Relaxed surfaces of AlRhSb (F-43m)

Miller indices refer to the conventional cell with roughly a = 6.0 Å. A slab's termination, or an adsorbate's site, needn't be the most stable one. Unless it was free, the lattice is the bulk crystal's, which may come from another functional.

A (111) slab (3 Al, 3 Rh and 3 Sb atoms), relaxed in RPBE with the first 3 atoms held:
9
Lattice="4.3735 0 0 -2.1868 3.7876 0 0 0 23.2674" pbc="T T F"
Al 2.187 1.263 10.741
Rh 0 0 11.634
Sb 0 2.525 12.526
Al 0 2.525 7.432
Rh 2.187 1.263 8.07
Sb 0 0 8.961
Al 0 0 14.346
Rh 0 2.525 15.169
Sb 2.187 1.263 16.033

A (111) slab with O added as an adsorbate (9 Al, 1 O, 9 Rh and 9 Sb atoms), relaxed in RPBE with the first 18 atoms held:
28
Lattice="0 7.5751 0 -6.5603 3.7876 0 0 0 23.2674" pbc="T T F"
Sb -2.187 1.263 5.984
Sb -4.373 5.05 5.984
Sb 0 5.05 5.984
Rh -4.373 2.525 6.849
Rh 0 2.525 6.849
Rh -2.187 6.313 6.849
Al 0 0 7.671
Al -2.187 3.788 7.671
Al -4.373 7.575 7.671
Sb -4.373 2.525 9.491
Sb 0 2.525 9.491
Sb -2.187 6.313 9.491
Rh 0 0 10.384
Rh -2.187 3.788 10.384
Rh -4.373 7.575 10.384
Al -2.187 1.263 11.276
Al -4.373 5.05 11.276
Al 0 5.05 11.276
Sb -6.54 3.8 12.942
Sb -2.142 3.724 13.13
Sb -4.406 7.646 13.13
Rh -4.306 5.089 13.799
Rh -0.003 5.142 13.985
Rh -2.109 8.789 13.985
Al -2.162 6.327 14.444
Al -5.089 2.988 15.246
Al -6.517 5.461 15.246
O -5.688 4.291 16.287

A (111) slab with O added as an adsorbate (9 Al, 1 O, 9 Rh and 9 Sb atoms), relaxed in RPBE with the first 18 atoms held:
28
Lattice="0 7.5751 0 -6.5603 3.7876 0 0 0 23.2674" pbc="T T F"
Sb -2.187 1.263 5.984
Sb -4.373 5.05 5.984
Sb 0 5.05 5.984
Rh -4.373 2.525 6.849
Rh 0 2.525 6.849
Rh -2.187 6.313 6.849
Al 0 0 7.671
Al -2.187 3.788 7.671
Al -4.373 7.575 7.671
Sb -4.373 2.525 9.491
Sb 0 2.525 9.491
Sb -2.187 6.313 9.491
Rh 0 0 10.384
Rh -2.187 3.788 10.384
Rh -4.373 7.575 10.384
Al -2.187 1.263 11.276
Al -4.373 5.05 11.276
Al 0 5.05 11.276
Sb -2.283 3.843 13.032
Sb -6.523 3.859 13.072
Sb -4.417 7.508 13.072
Rh -2.207 1.299 13.85
Rh -0.042 5.05 13.85
Rh -4.316 5.017 14.233
Al -2.154 6.366 14.515
Al -4.403 10.045 14.515
Al -0.188 2.633 14.758
O -5.54 5.723 15.761

A (111) slab with O added as an adsorbate (9 Al, 1 O, 9 Rh and 9 Sb atoms), relaxed in RPBE with the first 18 atoms held:
28
Lattice="0 7.5751 0 -6.5603 3.7876 0 0 0 23.2674" pbc="T T F"
Sb -2.187 1.263 5.984
Sb -4.373 5.05 5.984
Sb 0 5.05 5.984
Rh -4.373 2.525 6.849
Rh 0 2.525 6.849
Rh -2.187 6.313 6.849
Al 0 0 7.671
Al -2.187 3.788 7.671
Al -4.373 7.575 7.671
Sb -4.373 2.525 9.491
Sb 0 2.525 9.491
Sb -2.187 6.313 9.491
Rh 0 0 10.384
Rh -2.187 3.788 10.384
Rh -4.373 7.575 10.384
Al -2.187 1.263 11.276
Al -4.373 5.05 11.276
Al 0 5.05 11.276
Sb 0 0.005 13.012
Sb -2.201 3.804 13.058
Sb -4.36 7.591 13.058
Rh -4.376 5.024 13.988
Rh 0 5.135 13.984
Rh -2.185 8.812 13.988
Al -2.186 6.299 14.571
Al -4.374 10.087 14.571
Al 0 3.101 15.192
O 0 1.402 15.315

A (111) slab with O added as an adsorbate (9 Al, 1 O, 9 Rh and 9 Sb atoms), relaxed in RPBE with the first 18 atoms held:
28
Lattice="0 7.5751 0 -6.5603 3.7876 0 0 0 23.2674" pbc="T T F"
Sb -2.187 1.263 5.984
Sb -4.373 5.05 5.984
Sb 0 5.05 5.984
Rh -4.373 2.525 6.849
Rh 0 2.525 6.849
Rh -2.187 6.313 6.849
Al 0 0 7.671
Al -2.187 3.788 7.671
Al -4.373 7.575 7.671
Sb -4.373 2.525 9.491
Sb 0 2.525 9.491
Sb -2.187 6.313 9.491
Rh 0 0 10.384
Rh -2.187 3.788 10.384
Rh -4.373 7.575 10.384
Al -2.187 1.263 11.276
Al -4.373 5.05 11.276
Al 0 5.05 11.276
Sb -6.559 3.887 12.981
Sb -2.116 3.594 13.15
Sb -4.395 7.623 13.12
Rh -4.257 4.987 13.755
Rh -0.043 5.154 13.767
Rh -2.215 8.762 14.33
Al -2.233 6.272 14.39
Al -4.447 2.595 14.897
Al -0.411 7.808 15.845
O -5.455 3.23 16.226

A (111) slab with CO added as an adsorbate (9 Al, 1 C, 1 O, 9 Rh and 9 Sb atoms), relaxed in RPBE with the first 18 atoms held:
29
Lattice="0 7.5751 0 -6.5603 3.7876 0 0 0 23.2674" pbc="T T F"
Sb -2.187 1.263 5.984
Sb -4.373 5.05 5.984
Sb 0 5.05 5.984
Rh -4.373 2.525 6.849
Rh 0 2.525 6.849
Rh -2.187 6.313 6.849
Al 0 0 7.671
Al -2.187 3.788 7.671
Al -4.373 7.575 7.671
Sb -4.373 2.525 9.491
Sb 0 2.525 9.491
Sb -2.187 6.313 9.491
Rh 0 0 10.384
Rh -2.187 3.788 10.384
Rh -4.373 7.575 10.384
Al -2.187 1.263 11.276
Al -4.373 5.05 11.276
Al 0 5.05 11.276
Sb -6.49 3.828 13.063
Sb -2.257 3.828 13.063
Sb -4.373 7.494 13.063
Rh -2.187 1.263 13.913
Rh 0 5.05 13.913
Rh -4.373 5.05 14.463
Al -0.069 2.565 14.61
Al -2.118 6.352 14.61
Al -4.373 10.021 14.61
C -4.373 5.05 16.341
O -4.374 5.05 17.507

A (111) slab (9 Al, 9 Rh and 9 Sb atoms), relaxed in RPBE with the first 18 atoms held:
27
Lattice="0 7.5751 0 -6.5603 3.7876 0 0 0 23.2674" pbc="T T F"
Sb -2.187 1.263 5.984
Sb -4.373 5.05 5.984
Sb 0 5.05 5.984
Rh -4.373 2.525 6.849
Rh 0 2.525 6.849
Rh -2.187 6.313 6.849
Al 0 0 7.671
Al -2.187 3.788 7.671
Al -4.373 7.575 7.671
Sb -4.373 2.525 9.491
Sb 0 2.525 9.491
Sb -2.187 6.313 9.491
Rh 0 0 10.384
Rh -2.187 3.788 10.384
Rh -4.373 7.575 10.384
Al -2.187 1.263 11.276
Al -4.373 5.05 11.276
Al 0 5.05 11.276
Sb 0 0 13.055
Sb -2.187 3.788 13.055
Sb -4.373 7.575 13.055
Rh -2.187 1.263 13.949
Rh -4.373 5.05 13.949
Rh 0 5.05 13.949
Al -4.373 2.525 14.557
Al 0 2.525 14.557
Al -2.187 6.313 14.557
